Relaxed structures from a DFT study of these cases:
- bulk polar (Pca21) Hf0.5Zr0.5O2; ordered alloy, stress-free
- bulk hcp Ru; stress-free
- a shorted capacitor of polar (Pca21) Hf0.5Zr0.5O2 (111) between Ru(0001) electrodes; 6 cation planes thick, ordered alloy, hcp Ru strained to fit the film, abrupt single-domain model

They can include metastable forms, forms that only their symmetry keeps from distorting, and reference structures, such as a clean host or a free molecule. Many lattices were held, and may come from another functional. Learned potentials proposed many of the starting structures, and made any amorphous part.

A periodic stack of film and electrode (12 Hf, 48 O, 42 Ru and 12 Zr atoms), relaxed in r2SCAN+rVV10 with its third lattice vector free:
114
Lattice="-3.4862 6.227 0 -7.2698 0 0 1.6393 1.411 30.8547" pbc="T T T"
Hf -8.938 3.227 0.15
O -3.506 2.002 0.478
O -9.023 5.39 0.911
O -6.924 2.946 0.953
O -0.633 0.406 1.696
O -4.576 3.773 1.911
O -6.798 6.232 2.057
O -1.849 3.21 2.25
Hf -3.544 2.05 2.735
O -5.461 1.178 2.759
Zr -7.271 2.103 2.879
Zr -8.658 5.286 2.979
Hf -5.154 5.355 3.069
O -6.925 4.12 3.49
O -1.749 1.219 3.797
O -3.208 5.121 3.866
O -4.091 2.547 4.619
O -8.058 5.858 4.944
O -6.817 2.128 5.054
O -5.337 5.337 5.201
O -1.679 3.31 5.661
Hf -7.002 4.153 5.717
Zr -3.49 4.226 5.822
Zr -1.395 1.177 5.909
Hf -5.149 1.261 6.013
O -3.144 6.24 6.435
O -5.215 3.342 6.745
O -3.205 1.034 6.82
O -7.571 4.652 7.596
O -0.788 1.761 7.881
O -3.024 4.245 7.991
O -5.337 1.23 8.144
O -5.166 5.436 8.579
Hf -3.224 6.274 8.66
Zr -6.98 6.344 8.775
Zr -4.877 3.309 8.857
Hf -1.363 3.384 8.963
O -3.143 2.132 9.387
O -8.714 5.465 9.707
O -6.685 3.152 9.781
O -0.328 0.558 10.537
O -4.244 3.925 10.782
O -6.509 6.333 10.937
O -1.541 3.36 11.104
O -5.166 1.315 11.535
Hf -3.224 2.167 11.579
Zr -6.992 2.218 11.708
Zr -8.348 5.411 11.82
Hf -4.833 5.489 11.945
O -6.578 4.238 12.375
O -1.489 1.358 12.657
O -2.887 5.36 12.754
O -3.91 2.824 13.344
O -7.639 6.052 13.743
O -6.573 2.202 13.857
O -5.006 5.518 14.134
O -1.337 3.548 14.381
Hf -6.709 4.286 14.552
Zr -3.213 4.285 14.696
Zr -1.048 1.321 14.754
Hf -4.87 1.389 14.772
O -2.725 6.374 15.343
O -2.95 1.71 15.436
O -5.031 3.403 15.487
Ru -9.416 6.653 17.403
Ru -3.13 1.401 17.466
Ru -0.601 2.339 17.511
Ru -5.249 3.24 17.509
Ru -7.31 4.94 17.48
Ru -4.67 5.845 17.533
Ru -2.579 4.078 17.564
Ru -4.777 1.672 19.484
Ru -6.226 6.124 19.536
Ru -3.596 7.032 19.535
Ru -2.14 2.561 19.564
Ru -6.815 3.484 19.559
Ru -4.17 4.353 19.563
Ru -1.558 5.251 19.561
Ru -3.233 1.387 21.633
Ru -0.59 2.282 21.647
Ru -5.248 3.158 21.635
Ru -4.67 5.848 21.643
Ru -9.313 6.742 21.631
Ru -2.625 4.061 21.652
Ru -7.284 4.961 21.651
Ru -4.774 1.668 23.781
Ru -2.137 2.564 23.77
Ru -6.816 3.458 23.782
Ru -4.191 4.341 23.762
Ru -1.564 5.246 23.791
Ru -6.228 6.116 23.781
Ru -3.585 7.021 23.795
Ru -3.196 1.396 25.86
Ru -0.603 2.263 25.914
Ru -5.259 3.17 25.862
Ru -2.633 4.058 25.856
Ru -7.305 4.929 25.914
Ru -4.644 5.826 25.885
Ru -2.048 6.728 25.943
Ru -4.667 1.769 27.904
Ru -2.135 2.546 27.884
Ru -6.796 3.394 27.926
Ru -4.155 4.345 27.855
Ru -6.194 6.097 27.863
Ru -1.613 5.224 27.973
Ru -3.67 6.98 28.008
O -6.163 5.857 29.827
O -3.997 2.477 30.019
O 0.572 3.031 29.973
O -1.637 5.594 30.079
O -3.813 6.748 30.373
Zr -3.544 4.592 30.744
Hf -1.883 7.597 30.703
Zr -5.693 7.616 30.774

A periodic stack of film and electrode (1 H, 12 Hf, 48 O, 42 Ru and 12 Zr atoms), relaxed in r2SCAN+rVV10 with its third lattice vector free:
115
Lattice="-3.4862 6.227 0 -7.2698 0 0 1.625 1.4742 30.8705" pbc="T T T"
Hf -8.926 3.231 0.114
O -3.521 1.999 0.478
O -9.024 5.401 0.903
O -6.921 2.919 0.965
O -0.639 0.398 1.712
O -4.587 3.752 1.964
O -6.8 6.201 2.029
O -1.85 3.214 2.23
Hf -3.505 1.995 2.584
O -5.451 1.193 2.797
Zr -7.297 2.093 2.841
Zr -8.672 5.293 2.963
Hf -5.157 5.35 3.054
O -6.944 4.118 3.517
O -1.808 1.237 3.809
O -3.213 5.142 3.901
H -5.089 2.775 4.302
O -4.174 2.579 4.569
O -8.097 5.854 4.986
O -6.798 2.132 5.068
O -5.35 5.323 5.22
O -1.738 3.294 5.655
Hf -7.046 4.172 5.747
Zr -1.433 1.187 5.93
Zr -3.492 4.292 5.896
Hf -5.209 1.201 6.131
O -3.174 6.254 6.483
O -5.209 3.317 6.749
O -3.242 1.055 6.816
O -7.614 4.673 7.61
O -0.808 1.779 7.885
O -3.044 4.261 8.022
O -5.368 1.219 8.206
O -5.2 5.445 8.571
Hf -3.272 6.283 8.744
Zr -7.011 6.343 8.847
Zr -4.905 3.321 8.905
Hf -1.391 3.386 9.014
O -3.163 2.133 9.402
O -8.749 5.457 9.745
O -6.715 3.174 9.795
O -0.386 0.589 10.564
O -4.253 3.959 10.778
O -6.54 6.33 10.953
O -1.566 3.36 11.137
O -5.199 1.332 11.524
Hf -3.256 2.175 11.623
Zr -7.025 2.234 11.775
Zr -8.377 5.414 11.881
Hf -4.871 5.493 12.01
O -6.595 4.244 12.398
O -1.533 1.355 12.684
O -2.922 5.403 12.765
O -3.966 2.867 13.338
O -7.642 6.101 13.746
O -6.605 2.202 13.886
O -5.031 5.528 14.171
O -1.361 3.593 14.306
Hf -6.752 4.318 14.629
Zr -3.231 4.288 14.74
Zr -1.075 1.34 14.802
Hf -4.902 1.409 14.812
O -2.976 1.81 15.422
O -2.737 6.372 15.364
O -5.061 3.417 15.498
Ru -9.401 6.712 17.412
Ru -3.114 1.472 17.46
Ru -0.586 2.402 17.5
Ru -5.231 3.302 17.519
Ru -7.298 5.01 17.467
Ru -4.657 5.918 17.533
Ru -2.561 4.138 17.564
Ru -4.756 1.739 19.489
Ru -6.204 6.195 19.534
Ru -3.58 7.1 19.538
Ru -2.12 2.631 19.563
Ru -6.796 3.554 19.556
Ru -4.151 4.424 19.566
Ru -1.538 5.319 19.566
Ru -3.211 1.457 21.631
Ru -0.569 2.351 21.645
Ru -5.23 3.227 21.635
Ru -7.262 5.03 21.649
Ru -4.648 5.918 21.646
Ru -9.294 6.813 21.635
Ru -2.605 4.132 21.65
Ru -4.752 1.74 23.784
Ru -2.118 2.634 23.771
Ru -6.794 3.529 23.784
Ru -4.173 4.409 23.763
Ru -1.542 5.317 23.79
Ru -6.21 6.187 23.783
Ru -3.566 7.091 23.796
Ru -2.614 4.126 25.85
Ru -3.178 1.468 25.865
Ru -0.584 2.334 25.908
Ru -5.24 3.237 25.865
Ru -7.286 4.996 25.914
Ru -4.625 5.896 25.879
Ru -2.023 6.797 25.942
Ru -4.648 1.848 27.926
Ru -2.111 2.609 27.888
Ru -6.783 3.46 27.931
Ru -4.129 4.419 27.852
Ru -6.175 6.158 27.862
Ru -1.595 5.285 27.975
Ru -3.652 7.05 27.992
O -6.135 5.878 29.842
O -4.051 2.539 30.049
O 0.539 3.078 29.999
O -1.659 5.644 30.099
O -3.826 6.806 30.397
Zr -3.587 4.653 30.669
Hf -1.904 7.646 30.7
Zr -5.717 7.681 30.681
